Relaxed crystal structures

CuTe2I (P21/c), relaxed in PBE:
{"group": "P2_1/c", "cell": {"a": 8.613, "b": 5.296, "c": 13.528, "beta": 113.74}, "sites": [["Cu", "4e", 0.186, 0.1111, 0.2495], ["Te", "4e", 0.2889, 0.0499, 0.654], ["Te", "4e", 0.4076, 0.7318, 0.8422], ["I", "4e", 0.085, 0.1436, 0.8831]]}

CuGaI4 (I-4), relaxed in PBE:
{"group": "I-4", "cell": {"a": 6.614, "c": 11.369}, "sites": [["Cu", "2a", 0, 0, 0], ["Ga", "2c", 0, 0.5, 0.25], ["I", "8g", 0.2192, 0.2565, 0.1216]]}

CuGaCl4 (P-42c), relaxed in PBE:
{"group": "P-42c", "cell": {"a": 5.682, "c": 10.162}, "sites": [["Cu", "2e", 0, 0, 0], ["Ga", "2b", 0.5, 0, 0.25], ["Cl", "8n", 0.2691, 0.2214, 0.1239]]}

CuAlCl4 (P-42c), relaxed in PBE:
{"group": "P-42c", "cell": {"a": 5.656, "c": 10.026}, "sites": [["Cu", "2e", 0, 0, 0], ["Al", "2b", 0.5, 0, 0.25], ["Cl", "8n", 0.2746, 0.2201, 0.1261]]}

CuAlBr4 (P-42c), relaxed in PBE:
{"group": "P-42c", "cell": {"a": 5.995, "c": 10.554}, "sites": [["Cu", "2e", 0, 0, 0], ["Al", "2b", 0.5, 0, 0.25], ["Br", "8n", 0.2712, 0.2265, 0.1242]]}

CsCu2Cl3 (Cmcm), relaxed in PBE:
{"group": "Cmcm", "cell": {"a": 9.95, "b": 13.127, "c": 5.253}, "sites": [["Cs", "4c", 0, 0.7073, 0.25], ["Cu", "8e", 0.1778, 0, 0], ["Cl", "4c", 0, 0.0945, 0.25], ["Cl", "8g", 0.2801, 0.881, 0.25]]}

Cs2CuAlCl6 (I-42m), relaxed in PBE:
{"group": "I-42m", "cell": {"a": 7.519, "c": 13.753}, "sites": [["Cs", "4d", 0, 0.5, 0.25], ["Cu", "2a", 0, 0, 0], ["Al", "2b", 0, 0, 0.5], ["Cl", "4e", 0, 0, 0.1546], ["Cl", "8i", 0.1682, 0.1682, 0.4124]]}

Cs2CuAlCl6 (C2), relaxed in PBE:
{"group": "I2", "cell": {"a": 10.553, "b": 6.185, "c": 15.185, "beta": 122.62}, "sites": [["Cs", "4c", 0.0103, 0.5, 0.2309], ["Cu", "2a", 0, -0.0007, 0], ["Al", "2b", 0.5, 0.519, 0], ["Cl", "4c", 0.0971, -0.0022, 0.1626], ["Cl", "4c", 0.3492, 0.3243, 0.0222], ["Cl", "4c", 0.6379, 0.7189, 0.1366]]}

Rb2CuAlCl6 (C2), relaxed in PBE:
{"group": "I2", "cell": {"a": 9.957, "b": 5.954, "c": 14.669, "beta": 121.66}, "sites": [["Rb", "4c", 0.0117, 0.5, 0.2299], ["Cu", "2a", 0, -0.0019, 0], ["Al", "2b", 0.5, 0.5335, 0], ["Cl", "4c", 0.0966, -0.0035, 0.1665], ["Cl", "4c", 0.3413, 0.3326, 0.025], ["Cl", "4c", 0.6453, 0.7408, 0.1396]]}

CsCuCl2 (P-6m2), relaxed in PBE:
{"group": "P-6m2", "cell": {"a": 5.303, "c": 7.795}, "sites": [["Cs", "1a", 0, 0, 0], ["Cu", "1d", "1/3", "2/3", 0.5], ["Cl", "2h", "1/3", "2/3", 0.23]]}

CsCuBeCl4 (I-4), relaxed in PBE:
{"group": "I-4", "cell": {"a": 6.844, "c": 8.896}, "sites": [["Cu", "2a", 0, 0, 0], ["Be", "2c", 0, 0.5, 0.25], ["Cs", "2d", 0, 0.5, 0.75], ["Cl", "8g", 0.1195, 0.2862, 0.1177]]}

Cs2CuAlBr6 (C2), relaxed in PBE:
{"group": "I2", "cell": {"a": 11.012, "b": 6.562, "c": 15.793, "beta": 122.94}, "sites": [["Cs", "4c", 0.0089, 0.5, 0.2284], ["Cu", "2a", 0, 0.0007, 0], ["Al", "2b", 0.5, 0.5263, 0], ["Br", "4c", 0.0971, -0.0014, 0.1666], ["Br", "4c", 0.3454, 0.328, 0.0239], ["Br", "4c", 0.6451, 0.7309, 0.1411]]}
